Relaxed structures from a DFT study of Ta(N(CH3)2)(NH) adsorbed on N-terminated ε-TaN(10-11)

They can include metastable forms and reference structures, such as a clean host or a free molecule. Learned potentials proposed many of the starting structures, and made any amorphous part.

A slab (C2H7N50Ta49), relaxed in rev-vdW-DF2 with the first 56 atoms held:
108
Lattice="10.7408 0 0 0 10.4199 0 0 0 27.5" pbc="T T F"
N 3.712 1.023 6
N 9.083 3.628 6
N 3.712 6.233 6
N 9.083 8.838 6
Ta 5.541 0 6.553
Ta 0.17 2.605 6.553
Ta 5.541 5.21 6.553
Ta 0.17 7.815 6.553
Ta 2.224 0 6.961
N 7.594 0.559 6.961
Ta 7.594 2.605 6.961
N 2.224 3.164 6.961
Ta 2.224 5.21 6.961
N 7.594 5.769 6.961
Ta 7.594 7.815 6.961
N 2.224 8.374 6.961
Ta 9.648 0 7.369
Ta 4.277 2.605 7.369
Ta 9.648 5.21 7.369
Ta 4.277 7.815 7.369
N 0.735 1.023 7.922
N 6.106 3.628 7.922
N 0.735 6.233 7.922
N 6.106 8.838 7.922
N 5.292 1.023 8.447
N 10.662 3.628 8.447
N 5.292 6.233 8.447
N 10.662 8.838 8.447
Ta 7.12 0 9
Ta 1.75 2.605 9
Ta 7.12 5.21 9
Ta 1.75 7.815 9
Ta 3.803 0 9.408
N 9.174 0.559 9.408
Ta 9.174 2.605 9.408
N 3.803 3.164 9.408
Ta 3.803 5.21 9.408
N 9.174 5.769 9.408
Ta 9.174 7.815 9.408
N 3.803 8.374 9.408
Ta 0.486 0 9.816
Ta 5.857 2.605 9.816
Ta 0.486 5.21 9.816
Ta 5.857 7.815 9.816
N 2.315 1.023 10.369
N 7.685 3.628 10.369
N 2.315 6.233 10.369
N 7.685 8.838 10.369
N 6.872 1.023 10.894
N 1.501 3.628 10.894
N 6.872 6.233 10.894
N 1.501 8.838 10.894
Ta 8.7 0 11.447
Ta 3.33 2.605 11.447
Ta 8.7 5.21 11.447
Ta 3.33 7.815 11.447
N 0.02 0.562 11.834
N 5.378 8.363 11.842
Ta 0.017 2.601 11.858
N 5.384 3.15 11.862
Ta 5.396 5.186 11.85
N 0.015 5.771 11.86
Ta 0.031 7.808 11.873
Ta 5.384 10.408 11.853
Ta 7.436 2.611 12.268
Ta 2.068 5.208 12.272
Ta 7.431 7.806 12.263
Ta 2.068 10.408 12.272
N 3.9 1.029 12.791
N 9.272 3.633 12.803
N 3.908 6.218 12.785
N 9.254 8.832 12.787
N 8.402 1.01 13.329
N 3.036 3.601 13.345
N 8.422 6.223 13.347
N 3.064 8.79 13.34
Ta 10.271 0.037 13.858
Ta 4.981 2.595 13.94
Ta 10.343 5.244 13.94
Ta 4.987 7.8 13.907
N 1.607 0.577 14.301
Ta 1.495 2.624 14.316
N 7.004 3.186 14.327
Ta 6.878 5.202 14.276
N 1.642 5.806 14.337
N 6.999 8.368 14.336
Ta 6.873 10.386 14.259
Ta 1.558 7.799 14.368
Ta 9.105 2.64 14.603
Ta 3.732 5.235 14.592
Ta 9.074 7.88 14.593
Ta 3.755 10.372 14.664
N 5.399 0.941 15.162
N 0.003 3.63 15.165
N 5.381 6.186 15.163
N 10.702 8.893 15.326
N 2.695 9.255 16.137
Ta 1.009 10.361 16.208
H 3.154 8.71 16.87
H 10.577 2.678 17.714
N 0.266 0.639 17.898
H 0.552 8.99 18.294
C 10.454 1.863 18.439
H 9.378 1.742 18.669
C 0.164 9.907 18.79
H 9.854 9.697 19.064
H 0.227 2.148 19.376
H 0.757 10.044 19.712

A slab (C2H7N50Ta49), relaxed in rev-vdW-DF2 with the first 56 atoms held:
108
Lattice="10.7408 0 0 0 10.4199 0 0 0 27.5" pbc="T T F"
N 3.712 1.023 6
N 9.083 3.628 6
N 3.712 6.233 6
N 9.083 8.838 6
Ta 5.541 0 6.553
Ta 0.17 2.605 6.553
Ta 5.541 5.21 6.553
Ta 0.17 7.815 6.553
Ta 2.224 0 6.961
N 7.594 0.559 6.961
Ta 7.594 2.605 6.961
N 2.224 3.164 6.961
Ta 2.224 5.21 6.961
N 7.594 5.769 6.961
Ta 7.594 7.815 6.961
N 2.224 8.374 6.961
Ta 9.648 0 7.369
Ta 4.277 2.605 7.369
Ta 9.648 5.21 7.369
Ta 4.277 7.815 7.369
N 0.735 1.023 7.922
N 6.106 3.628 7.922
N 0.735 6.233 7.922
N 6.106 8.838 7.922
N 5.292 1.023 8.447
N 10.662 3.628 8.447
N 5.292 6.233 8.447
N 10.662 8.838 8.447
Ta 7.12 0 9
Ta 1.75 2.605 9
Ta 7.12 5.21 9
Ta 1.75 7.815 9
Ta 3.803 0 9.408
N 9.174 0.559 9.408
Ta 9.174 2.605 9.408
N 3.803 3.164 9.408
Ta 3.803 5.21 9.408
N 9.174 5.769 9.408
Ta 9.174 7.815 9.408
N 3.803 8.374 9.408
Ta 0.486 0 9.816
Ta 5.857 2.605 9.816
Ta 0.486 5.21 9.816
Ta 5.857 7.815 9.816
N 2.315 1.023 10.369
N 7.685 3.628 10.369
N 2.315 6.233 10.369
N 7.685 8.838 10.369
N 6.872 1.023 10.894
N 1.501 3.628 10.894
N 6.872 6.233 10.894
N 1.501 8.838 10.894
Ta 8.7 0 11.447
Ta 3.33 2.605 11.447
Ta 8.7 5.21 11.447
Ta 3.33 7.815 11.447
N 0.016 0.569 11.819
Ta 5.388 5.2 11.847
Ta 5.387 10.411 11.844
Ta 0.013 2.603 11.854
N 5.388 3.159 11.861
N 0.013 5.77 11.863
Ta 0.015 7.812 11.864
N 5.379 8.372 11.853
Ta 7.454 2.62 12.276
Ta 2.066 5.212 12.263
Ta 7.439 7.809 12.263
Ta 2.071 10.408 12.262
N 3.916 1.017 12.795
N 9.267 3.64 12.813
N 3.896 6.228 12.787
N 9.262 8.838 12.807
N 8.404 0.999 13.326
N 3.046 3.607 13.335
N 8.42 6.202 13.357
N 3.02 8.792 13.353
Ta 10.345 0.017 13.877
Ta 4.994 2.611 13.945
Ta 10.364 5.2 13.937
Ta 4.953 7.832 13.915
N 1.646 0.57 14.303
Ta 1.512 2.584 14.259
N 6.992 3.221 14.296
Ta 6.839 5.21 14.256
N 1.631 5.836 14.315
Ta 1.425 7.852 14.301
N 6.965 8.367 14.277
Ta 6.932 10.378 14.383
Ta 3.743 0.027 14.599
Ta 3.711 5.242 14.59
Ta 9.102 2.522 14.711
Ta 9.019 7.797 14.663
N 0.034 3.559 15.145
N 5.38 0.967 15.18
N 5.349 6.188 15.161
N 10.69 8.912 15.286
N 8.411 1.584 16.406
Ta 9.187 10.189 16.38
H 6.445 8.121 16.67
N 8.559 8.15 16.785
H 7.544 1.857 16.888
C 7.236 7.948 17.405
H 10.424 7.334 17.473
H 7.146 6.912 17.774
C 9.634 8.036 17.771
H 10.191 9.034 17.921
H 7.091 8.638 18.259
H 9.241 7.793 18.767

A slab (C2H7N50Ta49), relaxed in rev-vdW-DF2 with the first 56 atoms held:
108
Lattice="10.7408 0 0 0 10.4199 0 0 0 27.5" pbc="T T F"
N 3.712 1.023 6
N 9.083 3.628 6
N 3.712 6.233 6
N 9.083 8.838 6
Ta 5.541 0 6.553
Ta 0.17 2.605 6.553
Ta 5.541 5.21 6.553
Ta 0.17 7.815 6.553
Ta 2.224 0 6.961
N 7.594 0.559 6.961
Ta 7.594 2.605 6.961
N 2.224 3.164 6.961
Ta 2.224 5.21 6.961
N 7.594 5.769 6.961
Ta 7.594 7.815 6.961
N 2.224 8.374 6.961
Ta 9.648 0 7.369
Ta 4.277 2.605 7.369
Ta 9.648 5.21 7.369
Ta 4.277 7.815 7.369
N 0.735 1.023 7.922
N 6.106 3.628 7.922
N 0.735 6.233 7.922
N 6.106 8.838 7.922
N 5.292 1.023 8.447
N 10.662 3.628 8.447
N 5.292 6.233 8.447
N 10.662 8.838 8.447
Ta 7.12 0 9
Ta 1.75 2.605 9
Ta 7.12 5.21 9
Ta 1.75 7.815 9
Ta 3.803 0 9.408
N 9.174 0.559 9.408
Ta 9.174 2.605 9.408
N 3.803 3.164 9.408
Ta 3.803 5.21 9.408
N 9.174 5.769 9.408
Ta 9.174 7.815 9.408
N 3.803 8.374 9.408
Ta 0.486 0 9.816
Ta 5.857 2.605 9.816
Ta 0.486 5.21 9.816
Ta 5.857 7.815 9.816
N 2.315 1.023 10.369
N 7.685 3.628 10.369
N 2.315 6.233 10.369
N 7.685 8.838 10.369
N 6.872 1.023 10.894
N 1.501 3.628 10.894
N 6.872 6.233 10.894
N 1.501 8.838 10.894
Ta 8.7 0 11.447
Ta 3.33 2.605 11.447
Ta 8.7 5.21 11.447
Ta 3.33 7.815 11.447
N 0.008 0.548 11.842
N 5.391 3.167 11.834
Ta 0.014 2.593 11.853
Ta 5.388 5.205 11.858
N 0.013 5.755 11.862
Ta 0.025 7.791 11.85
N 5.386 8.376 11.86
Ta 5.401 10.413 11.873
Ta 7.438 2.593 12.272
Ta 2.066 5.215 12.268
Ta 7.438 7.813 12.272
Ta 2.06 10.411 12.263
N 3.884 1.017 12.787
N 9.27 3.634 12.791
N 3.901 6.238 12.803
N 9.278 8.823 12.785
N 8.434 0.975 13.341
N 3.032 3.615 13.329
N 8.407 6.206 13.345
N 3.051 8.828 13.347
Ta 4.9 2.642 13.858
Ta 10.351 5.2 13.94
Ta 4.972 7.849 13.94
Ta 10.358 10.405 13.907
N 1.629 0.553 14.336
Ta 1.503 2.571 14.259
N 6.977 3.181 14.301
Ta 6.865 5.228 14.316
N 1.633 5.791 14.327
Ta 1.508 7.807 14.276
N 7.012 8.411 14.336
Ta 6.928 10.404 14.367
Ta 3.704 0.066 14.593
Ta 3.735 5.245 14.603
Ta 9.103 7.84 14.592
Ta 9.126 2.557 14.664
N 0.029 3.546 15.161
N 5.374 6.235 15.165
N 0.011 8.791 15.163
N 5.332 1.078 15.326
N 8.067 1.443 16.138
Ta 6.379 2.546 16.209
H 8.525 0.899 16.872
H 5.197 5.278 17.724
N 5.642 3.242 17.902
H 5.942 1.173 18.294
C 5.088 4.462 18.45
H 4.016 4.335 18.694
C 5.553 2.088 18.794
H 4.506 1.871 19.077
H 5.611 4.75 19.381
H 6.155 2.227 19.711

A slab (C2H7N50Ta49), relaxed in rev-vdW-DF2 with the first 56 atoms held:
108
Lattice="10.7408 0 0 0 10.4199 0 0 0 27.5" pbc="T T F"
N 3.712 1.023 6
N 9.083 3.628 6
N 3.712 6.233 6
N 9.083 8.838 6
Ta 5.541 0 6.553
Ta 0.17 2.605 6.553
Ta 5.541 5.21 6.553
Ta 0.17 7.815 6.553
Ta 2.224 0 6.961
N 7.594 0.559 6.961
Ta 7.594 2.605 6.961
N 2.224 3.164 6.961
Ta 2.224 5.21 6.961
N 7.594 5.769 6.961
Ta 7.594 7.815 6.961
N 2.224 8.374 6.961
Ta 9.648 0 7.369
Ta 4.277 2.605 7.369
Ta 9.648 5.21 7.369
Ta 4.277 7.815 7.369
N 0.735 1.023 7.922
N 6.106 3.628 7.922
N 0.735 6.233 7.922
N 6.106 8.838 7.922
N 5.292 1.023 8.447
N 10.662 3.628 8.447
N 5.292 6.233 8.447
N 10.662 8.838 8.447
Ta 7.12 0 9
Ta 1.75 2.605 9
Ta 7.12 5.21 9
Ta 1.75 7.815 9
Ta 3.803 0 9.408
N 9.174 0.559 9.408
Ta 9.174 2.605 9.408
N 3.803 3.164 9.408
Ta 3.803 5.21 9.408
N 9.174 5.769 9.408
Ta 9.174 7.815 9.408
N 3.803 8.374 9.408
Ta 0.486 0 9.816
Ta 5.857 2.605 9.816
Ta 0.486 5.21 9.816
Ta 5.857 7.815 9.816
N 2.315 1.023 10.369
N 7.685 3.628 10.369
N 2.315 6.233 10.369
N 7.685 8.838 10.369
N 6.872 1.023 10.894
N 1.501 3.628 10.894
N 6.872 6.233 10.894
N 1.501 8.838 10.894
Ta 8.7 0 11.447
Ta 3.33 2.605 11.447
Ta 8.7 5.21 11.447
Ta 3.33 7.815 11.447
Ta 0.017 2.596 11.844
N 5.388 3.174 11.817
Ta 0.017 7.805 11.847
N 0.008 0.557 11.854
Ta 5.383 5.208 11.855
N 0.017 5.765 11.861
N 5.383 8.375 11.863
Ta 5.385 10.418 11.866
Ta 7.443 2.593 12.262
Ta 2.083 5.226 12.277
Ta 7.436 7.817 12.263
Ta 2.069 10.415 12.261
N 3.891 1.023 12.809
N 9.288 3.622 12.795
N 3.896 6.246 12.813
N 9.266 8.833 12.787
N 3.037 3.604 13.323
N 8.414 6.211 13.336
N 8.39 0.976 13.354
N 3.048 8.806 13.355
Ta 10.325 0.018 13.915
Ta 4.978 2.628 13.873
Ta 10.365 5.216 13.946
Ta 4.993 7.807 13.938
Ta 6.789 0.04 14.301
N 1.593 0.549 14.273
N 7.017 3.176 14.301
Ta 6.88 5.189 14.259
N 1.621 5.827 14.296
Ta 1.467 7.817 14.257
N 7.001 8.445 14.316
Ta 1.57 2.562 14.388
Ta 9.115 2.63 14.599
Ta 9.079 7.847 14.591
Ta 3.733 5.124 14.71
Ta 3.646 10.394 14.664
N 5.401 6.166 15.146
N 0.014 3.568 15.179
N 10.716 8.793 15.161
N 5.316 1.108 15.298
Ta 3.826 2.342 16.37
N 3.033 4.153 16.39
H 1.111 0.632 16.743
N 3.214 0.307 16.816
H 2.183 4.437 16.895
C 1.863 0.169 17.392
H 5.205 10.184 17.381
H 1.6 9.522 17.507
C 4.177 10.094 17.754
H 3.942 9.022 17.866
H 1.821 0.645 18.391
H 4.112 0.143 18.755

A slab (C2H7N50Ta49), relaxed in rev-vdW-DF2 with the first 56 atoms held:
108
Lattice="10.7408 0 0 0 10.4199 0 0 0 27.5" pbc="T T F"
N 3.712 1.023 6
N 9.083 3.628 6
N 3.712 6.233 6
N 9.083 8.838 6
Ta 5.541 0 6.553
Ta 0.17 2.605 6.553
Ta 5.541 5.21 6.553
Ta 0.17 7.815 6.553
Ta 2.224 0 6.961
N 7.594 0.559 6.961
Ta 7.594 2.605 6.961
N 2.224 3.164 6.961
Ta 2.224 5.21 6.961
N 7.594 5.769 6.961
Ta 7.594 7.815 6.961
N 2.224 8.374 6.961
Ta 9.648 0 7.369
Ta 4.277 2.605 7.369
Ta 9.648 5.21 7.369
Ta 4.277 7.815 7.369
N 0.735 1.023 7.922
N 6.106 3.628 7.922
N 0.735 6.233 7.922
N 6.106 8.838 7.922
N 5.292 1.023 8.447
N 10.662 3.628 8.447
N 5.292 6.233 8.447
N 10.662 8.838 8.447
Ta 7.12 0 9
Ta 1.75 2.605 9
Ta 7.12 5.21 9
Ta 1.75 7.815 9
Ta 3.803 0 9.408
N 9.174 0.559 9.408
Ta 9.174 2.605 9.408
N 3.803 3.164 9.408
Ta 3.803 5.21 9.408
N 9.174 5.769 9.408
Ta 9.174 7.815 9.408
N 3.803 8.374 9.408
Ta 0.486 0 9.816
Ta 5.857 2.605 9.816
Ta 0.486 5.21 9.816
Ta 5.857 7.815 9.816
N 2.315 1.023 10.369
N 7.685 3.628 10.369
N 2.315 6.233 10.369
N 7.685 8.838 10.369
N 6.872 1.023 10.894
N 1.501 3.628 10.894
N 6.872 6.233 10.894
N 1.501 8.838 10.894
Ta 8.7 0 11.447
Ta 3.33 2.605 11.447
Ta 8.7 5.21 11.447
Ta 3.33 7.815 11.447
Ta 0.032 2.577 11.849
N 5.374 8.379 11.84
N 0.02 0.538 11.868
N 5.388 3.159 11.853
Ta 5.399 5.199 11.862
N 0.012 5.768 11.853
Ta 0.005 7.812 11.863
Ta 5.387 10.415 11.852
Ta 2.078 0.003 12.28
Ta 7.452 2.609 12.261
Ta 2.063 5.207 12.267
Ta 7.428 7.803 12.264
N 3.904 1.02 12.805
N 9.298 3.615 12.784
N 3.893 6.223 12.788
N 9.245 8.839 12.81
N 8.431 1.009 13.323
N 3.055 3.614 13.337
N 8.444 6.198 13.342
N 3.014 8.809 13.371
Ta 4.981 2.632 13.926
Ta 10.36 5.188 13.928
Ta 4.894 7.812 13.869
Ta 10.35 10.396 13.945
Ta 6.897 0.044 14.264
N 1.644 0.579 14.336
Ta 1.524 2.59 14.276
N 7.042 3.191 14.321
Ta 6.921 5.191 14.286
N 1.636 5.77 14.337
Ta 1.456 7.781 14.276
N 6.912 8.42 14.265
Ta 9.112 2.634 14.595
Ta 3.743 5.228 14.591
Ta 3.739 0.036 14.659
Ta 9.016 7.787 14.69
N 5.431 1.04 15.122
N 0.023 3.562 15.165
N 10.715 8.746 15.175
N 5.408 6.216 15.344
N 4.709 8.859 15.778
Ta 6.486 7.655 16.22
H 3.975 8.432 16.374
N 6.907 7.468 18.158
H 8.563 8.765 18.288
H 5.286 6.116 18.372
C 7.971 8.096 18.927
C 6.075 6.591 18.977
H 8.652 7.333 19.349
H 6.68 5.784 19.429
H 5.588 7.155 19.795
H 7.555 8.682 19.768
